Relaxed surfaces of La2Sr6Al4O15 (C2)

Miller indices refer to the conventional cell with roughly a = 17.9 Å, b = 5.9 Å, c = 7.9 Å, beta = 90.8°. A slab's termination, or an adsorbate's site, needn't be the most stable one. Unless it was free, the lattice is the bulk crystal's, which may come from another functional.

A (001) slab (16 Al, 8 La, 60 O and 24 Sr atoms), relaxed in r2SCAN with the first 50 atoms held:
108
Lattice="9.5895 0 0 -3.5307 11.0889 0 0 0 31.2124" pbc="T T F"
Sr 2.497 0.989 12.057
Sr 0.732 6.534 12.057
O 1.483 3.411 12.247
O -0.282 8.956 12.247
O 4.118 3.436 13.339
O 2.353 8.981 13.339
Al 7.675 5.245 13.49
Al 5.91 10.789 13.49
O 4.237 0.223 13.609
La 5.886 1.936 13.575
Al 2.45 3.997 13.61
O 2.472 5.767 13.609
La 4.121 7.481 13.575
Al 0.685 9.542 13.61
O 7.83 0.424 13.683
O 6.065 5.969 13.683
O 7.686 3.53 13.856
O 5.92 9.075 13.856
O 1.037 0.764 14.163
O -0.728 6.309 14.163
O 2.067 3.539 15.28
O 0.302 9.084 15.28
Sr 2.899 1.021 15.613
Sr -0.665 2.182 15.606
Sr 4.922 4.718 15.599
Sr 1.134 6.565 15.613
Sr -2.43 7.726 15.606
Sr 3.157 10.262 15.599
O 5.91 1.71 15.933
O 4.145 7.254 15.933
O 8.355 0.041 17.049
O 6.59 5.585 17.049
O -0.434 3.998 17.357
O -2.199 9.543 17.357
O 1.244 1.38 17.529
O -0.522 6.925 17.529
Al 5.333 1.862 17.603
O 4.292 3.293 17.604
La 1.956 3.738 17.637
Al 3.568 7.406 17.603
O 2.526 8.838 17.604
La 0.19 9.283 17.637
Al -1.417 5.403 17.723
Al -3.182 10.947 17.723
O 4.297 0.44 17.873
O 2.531 5.984 17.873
O 6.461 1.943 18.966
O 4.695 7.487 18.966
Sr 5.268 4.925 19.156
Sr 3.503 10.469 19.156
Sr 5.218 4.288 7.874
Sr 2.991 10.767 8.04
O 5.991 1.959 8.137
O 4.175 6.605 8.242
Sr 6.194 7.784 8.772
O 6.605 5.426 9.239
O 4.88 10.666 9.241
O 2.435 8.646 9.546
O -2.057 9.722 9.52
O -0.279 4.255 9.685
Al 3.409 7.168 9.73
Al 5.379 1.87 9.791
O 4.209 3.208 9.816
La 1.882 3.732 9.856
O -0.887 7.153 9.891
La 0.164 9.222 9.879
O 4.849 0.181 9.978
O 1.113 1.503 10.016
Al -1.431 5.487 9.987
Al -3.163 11.011 9.958
O 2.598 5.86 10.572
O 4.777 7.604 10.928
O 6.426 2.078 11.207
Sr 3.511 10.287 11.317
Sr 5.152 4.877 11.376
Sr -0.83 2.688 11.602
O 7.867 5.327 11.734
O -3.418 10.736 11.725
Sr -2.518 8.164 11.902
Sr 8.738 2.599 19.304
O -1.596 5.175 19.487
O -3.407 10.895 19.481
Sr -2.61 8.284 19.654
Sr 2.609 0.92 19.844
Sr 0.855 6.335 19.896
O -0.417 9.332 20.006
O 1.328 3.432 20.302
O 4.123 3.338 20.641
O 1.981 8.41 21.144
O 6.143 6.208 21.198
Al 5.799 10.888 21.226
O 7.995 0.932 21.293
La 5.917 2.076 21.339
Al 7.653 5.332 21.253
La 4.165 7.373 21.338
O 4.46 0.239 21.428
Al 0.654 9.559 21.405
Al 2.683 3.874 21.492
O 5.367 9.244 21.468
O 2.574 5.629 21.719
O 7.526 3.676 21.796
O -0.525 6.08 21.905
O 1.085 0.525 22.022
Sr 0.079 2.709 22.459
O 2.429 2.923 22.958
O 0.12 9.282 23.065
Sr 0.984 7.11 23.165
Sr 2.92 0.494 23.354

A (001) slab (16 Al, 8 La, 60 O and 24 Sr atoms), relaxed in r2SCAN with the first 50 atoms held:
108
Lattice="5.8187 0 0 0 18.275 0 0 0 31.2124" pbc="T T F"
Sr 5.634 2.68 12.057
Sr 2.724 11.817 12.057
O 3.018 2.448 12.247
O 0.109 11.586 12.247
O 3.794 4.966 13.339
O 0.885 14.104 13.339
Al 3.15 8.905 13.49
Al 0.241 18.042 13.49
Al 2.753 3.547 13.61
O 1.073 4.105 13.609
La 5.76 6.196 13.575
Al 5.663 12.685 13.61
O 3.983 13.243 13.609
La 2.85 15.334 13.575
O 1.971 7.59 13.683
O 4.881 16.728 13.683
O 4.787 8.394 13.856
O 1.877 17.532 13.856
O 5.405 1.22 14.163
O 2.496 10.358 14.163
O 3.074 3.043 15.28
O 0.164 12.181 15.28
Sr 3.538 0.028 15.606
Sr 5.726 3.072 15.613
Sr 2.817 6.121 15.599
Sr 0.629 9.166 15.606
Sr 2.817 12.21 15.613
Sr 5.726 15.259 15.599
O 0.164 6.15 15.933
O 3.074 15.288 15.933
O 2.496 7.974 17.049
O 5.405 17.111 17.049
O 1.877 0.799 17.357
O 4.787 9.937 17.357
O 4.881 1.604 17.529
O 1.971 10.741 17.529
La 2.85 2.998 17.637
O 3.983 5.088 17.604
Al 5.663 5.647 17.603
La 5.76 12.135 17.637
O 1.073 14.226 17.604
Al 2.753 14.784 17.603
Al 0.241 0.289 17.723
Al 3.15 9.426 17.723
O 0.885 4.228 17.873
O 3.794 13.365 17.873
O 0.109 6.745 18.966
O 3.018 15.883 18.966
Sr 2.724 6.514 19.156
Sr 5.634 15.651 19.156
Sr 2.8 6.409 7.867
Sr 5.584 15.03 8.078
O 3.164 15.453 8.058
O 0.681 5.734 8.232
Sr 3.228 17.715 8.643
O 5.628 17.037 9.15
O 2.595 7.961 9.426
O 1.645 0.996 9.503
O 3.981 5.021 9.578
O 4.705 10.071 9.606
Al 2.87 14.794 9.686
Al 5.743 5.449 9.77
O 1.275 14.076 9.755
O 4.485 1.247 9.883
La 2.755 3.054 9.889
La 0.01 11.969 9.874
Al 0.133 0.285 9.963
Al 3.107 9.494 9.982
O 1.938 10.802 9.971
O 4.31 13.836 10.023
O 0.891 4.128 10.508
O 2.926 16.087 10.96
O 5.705 6.641 11.141
Sr 2.889 6.5 11.364
Sr 5.755 15.54 11.357
Sr 0.134 9.042 11.533
O 3.235 9.196 11.749
O 0.29 18.252 11.713
Sr 3.101 0.106 11.905
Sr 0.192 9.088 19.307
O 3.199 9.217 19.5
O 0.326 18.273 19.464
Sr 3.043 0.151 19.679
Sr 5.798 2.693 19.848
Sr 2.845 11.928 19.856
O 2.796 2.553 20.072
O 0.016 11.381 20.252
O 3.8 5.066 20.705
Al 3.042 8.909 21.249
O 1.401 13.632 21.19
O 4.847 16.666 21.241
Al 0.198 17.975 21.23
La 5.665 6.14 21.323
O 1.576 7.947 21.33
La 2.919 15.5 21.338
Al 2.833 3.745 21.442
Al 5.779 12.675 21.527
O 4.185 13.393 21.457
O 1.072 4.172 21.635
O 1.796 17.398 21.606
O 4.554 8.198 21.709
O 5.504 1.233 21.786
O 2.719 10.432 22.062
Sr 0.318 9.754 22.569
O 3.59 3.46 22.981
Sr 2.674 12.439 23.135
O 0.254 12.016 23.155
Sr 5.709 2.785 23.345

A (001) slab (8 Al, 4 La, 30 O and 12 Sr atoms), relaxed in r2SCAN with the first 23 atoms held:
54
Lattice="5.8187 0 0 2.9094 9.1375 0 0 0 30.8588" pbc="T T F"
O 5.983 6.132 12.036
O 8.315 7.955 13.153
O 1.877 0.781 13.46
O 4.881 1.585 13.633
La 2.85 2.979 13.741
O 3.983 5.07 13.707
Al 5.663 5.628 13.706
Al 0.241 0.27 13.826
O 6.703 4.209 13.977
O 5.928 6.727 15.069
Sr 2.724 6.495 15.259
O 0.278 0.019 15.599
Sr 3.057 0.019 15.599
Sr 5.634 2.68 15.94
O 3.018 2.448 16.13
O 3.794 4.966 17.222
Al 3.15 8.905 17.373
Al 2.753 3.547 17.493
O 6.892 4.105 17.492
La 5.76 6.196 17.458
O 7.79 7.59 17.566
O 4.787 8.394 17.739
O 5.405 1.22 18.046
O 0.477 0.317 7.832
Sr 2.878 0.135 8.12
Sr 5.638 2.567 8.345
O 3.181 2.35 8.404
Al 3.047 8.868 9.466
O 7.091 4.133 9.604
O 7.519 7.734 9.633
Al 2.855 3.367 9.802
La 5.871 6.09 9.764
O 4.192 4.519 9.944
O 4.551 8.11 10.023
O 5.406 1.166 10.324
O 2.738 2.643 11.413
Sr 3.055 6.295 11.628
Sr 3.491 0.073 11.726
Sr 5.855 3.033 11.713
O 3.114 3.254 19.221
Sr 5.748 3.126 19.483
Sr 2.928 5.93 19.481
Sr 6.265 8.873 19.625
O 5.588 6.28 19.781
O 1.69 1.073 20.831
O 2.646 7.905 20.883
Al 0.171 0.39 20.999
O 4.723 1.503 21.18
O 7.026 4.582 21.419
La 2.894 2.953 21.511
Al 5.643 5.734 21.495
O 4.062 4.956 21.678
O 6.007 6.873 22.735
Sr 2.466 6.52 22.805

A (100) slab (8 Al, 4 La, 30 O and 12 Sr atoms), relaxed in r2SCAN with the first 30 atoms held:
54
Lattice="5.8187 0 0 0 7.7795 0 0 0 34.5309" pbc="T T F"
O 3.018 0.492 12.101
O 4.881 5.772 12.958
O 5.405 2.406 13.334
O 1.877 5.598 13.762
Al 0.241 5.963 14.273
Sr 3.538 3.846 14.529
O 0.278 7.735 14.529
Sr 3.057 7.735 14.529
Al 0.241 1.729 14.785
O 1.877 2.093 15.296
O 5.405 5.286 15.725
O 4.881 1.919 16.1
O 3.018 7.199 16.957
Sr 5.634 7.389 17.189
La 2.85 1.807 17.494
O 3.074 4.165 17.545
Sr 5.726 3.832 17.573
Al 2.753 5.833 18.053
O 1.073 5.833 18.611
O 0.885 1.569 18.723
O 3.794 6.101 19.473
O 3.983 1.836 19.585
Al 5.663 1.836 20.143
Sr 2.817 3.838 20.622
O 0.164 3.504 20.651
La 5.76 5.862 20.702
Sr 2.724 0.28 21.006
O 0.109 0.47 21.238
O 1.971 5.75 22.096
O 2.496 2.384 22.471
O 0.274 7.593 7.972
La 5.704 2.216 8.452
O 0.068 4.425 8.455
Sr 2.574 7.724 8.856
Al 5.744 6.118 8.956
O 4.21 6.341 9.766
O 4.065 1.83 9.896
O 1.264 1.812 10.239
O 1.092 6.316 10.302
Al 2.806 1.964 11.159
Sr 0.185 3.896 11.627
La 2.931 5.802 11.619
Sr 5.603 0.289 11.738
O 2.745 3.5 11.941
O 4.809 5.59 23.004
Al 3.132 5.962 23.438
Sr 0.662 3.743 23.513
O 3.248 7.726 23.541
Sr 0.113 0.173 23.746
Al 3.093 1.642 23.914
O 4.659 2.236 24.472
O 2.398 5.168 24.81
O 1.886 2.022 25.135
Sr 3.369 3.532 26.016

A (310) slab (12 Al, 6 La, 45 O and 18 Sr atoms), relaxed in r2SCAN with the first 33 atoms held:
81
Lattice="7.7795 0 0 -0.022 12.6362 0 0 0 28.4353" pbc="T T F"
O 6.123 5.552 11.94
Sr 3.854 2.844 12.025
Sr 3.86 7.059 12.028
O 1.858 5.503 12.154
Sr 0.302 7.4 12.226
Sr 7.735 11.104 12.2
O 5.772 8.708 12.434
Sr 3.846 10.771 12.548
O 2.406 8.617 13.073
O 1.591 3.001 13.526
O 5.855 2.789 13.585
O 7.222 0.25 13.85
Al 1.858 4.746 13.754
La 1.83 0.754 14.098
La 5.884 5.084 14.211
Al 5.963 8.845 14.195
O 4.187 0.637 14.296
O 3.527 4.892 14.337
Al 5.856 1.225 14.415
O 7.735 9.004 14.399
Al 1.729 9.215 14.548
O 1.919 10.98 14.604
O 0.492 5.355 14.703
O 5.286 10.346 14.724
O 5.598 7.345 15.025
Sr 7.389 11.247 15.901
O 6.123 1.533 16.148
O 2.093 8.454 16.085
Sr 3.86 3.039 16.235
Sr 3.832 11.461 16.233
O 1.858 1.484 16.362
Sr 0.302 3.381 16.434
Sr 7.735 7.085 16.408
Sr 0.4 11.889 8.021
O 1.723 9.978 8.214
O 5.798 0.013 8.312
O 2.446 0.426 8.722
Sr 4.235 2.278 8.736
Sr 3.78 11.195 8.662
O 7.315 4.429 9.723
O 5.593 6.93 9.656
Al 1.857 8.978 9.685
La 1.791 5.017 9.838
O 1.829 7.227 9.877
O 4.278 4.416 9.951
Al 6.113 0.216 10.051
La 5.881 9.017 10.07
O 0.079 0.357 10.244
Al 5.841 5.286 10.183
Al 1.785 0.83 10.321
O 3.489 9.441 10.304
O 2.034 2.565 10.391
O 5.389 1.669 10.633
O 0.366 9.4 10.591
O 5.623 11.362 10.822
Sr 7.448 2.816 11.647
O 2.261 12.623 11.775
O 5.729 4.704 16.653
Sr 3.875 6.772 16.713
O 2.541 4.705 17.45
O 1.605 11.622 17.58
Al 1.939 0.706 17.937
O 7.271 8.846 18.005
O 5.879 11.268 17.953
O 3.674 0.881 18.231
O 4.139 9.04 18.193
La 1.835 9.468 18.157
La 5.925 0.948 18.43
Al 6.044 4.753 18.392
O 0.014 5.191 18.374
Al 5.771 9.636 18.656
Al 1.751 5.418 18.82
O 0.644 1.388 18.908
O 1.919 7.201 18.864
O 5.336 6.154 19.13
O 6.054 3.209 19.203
Sr 7.365 7.236 19.941
Sr 3.938 7.518 20.249
O 5.831 9.015 20.331
Sr 0.385 3.156 20.365
O 1.758 5.014 20.51

A (110) slab (8 Al, 4 La, 30 O and 12 Sr atoms), relaxed in r2SCAN with the first 22 atoms held:
54
Lattice="7.7795 0 0 -0.022 9.5895 0 0 0 27.3802" pbc="T T F"
O 7.757 5.974 11.368
Al 1.751 6.229 11.41
Sr 7.411 8.65 11.734
Sr 3.854 8.988 11.939
Al 1.88 1.866 12.658
O 5.62 4.758 12.659
La 5.906 2.369 12.92
O 3.549 2.252 13.117
O 2.115 6.22 13.125
O 1.613 0.197 13.219
O 0.514 2.829 13.243
O 5.878 0.033 13.364
Sr 7.757 5.131 14.016
Sr 3.868 4.985 14.475
O 7.222 7.457 14.716
La 1.83 8.019 14.719
Al 5.856 8.581 14.796
O 4.187 8 14.947
O 5.794 3.081 15.277
Sr 3.882 1.421 15.636
Sr 0.324 1.815 15.664
O 2.428 3.28 15.891
O 5.629 2.264 8.369
O 4.137 9.338 9.094
La 1.776 0.052 9.229
Al 5.669 0.733 9.194
O 7.279 9.553 9.196
Sr 4.135 6.792 9.251
Sr 7.328 3.328 9.574
O 5.628 4.932 9.808
Sr 3.896 3.232 10.151
O 2.568 5.21 10.245
O 1.977 7.898 10.675
O 1.857 1.712 10.793
O 5.677 1.435 10.863
O 5.327 7.345 11.218
Al 6.036 5.761 11.301
O 1.838 6.03 16.092
O 1.89 0.163 16.348
O 6.164 9.547 16.31
Al 5.949 3.88 16.867
O 7.725 4.177 16.903
Al 1.722 4.47 16.892
O 5.213 5.452 16.995
Sr 7.367 6.793 17.114
Sr 3.259 6.778 18.017
Al 1.806 9.54 18.121
O 5.826 2.688 18.179
La 5.909 0.493 18.451
O 1.105 7.966 18.451
O 3.615 9.469 18.505
O 2.064 4.696 18.578
O 0.607 1.15 18.669
Sr 0.331 3.329 19.277
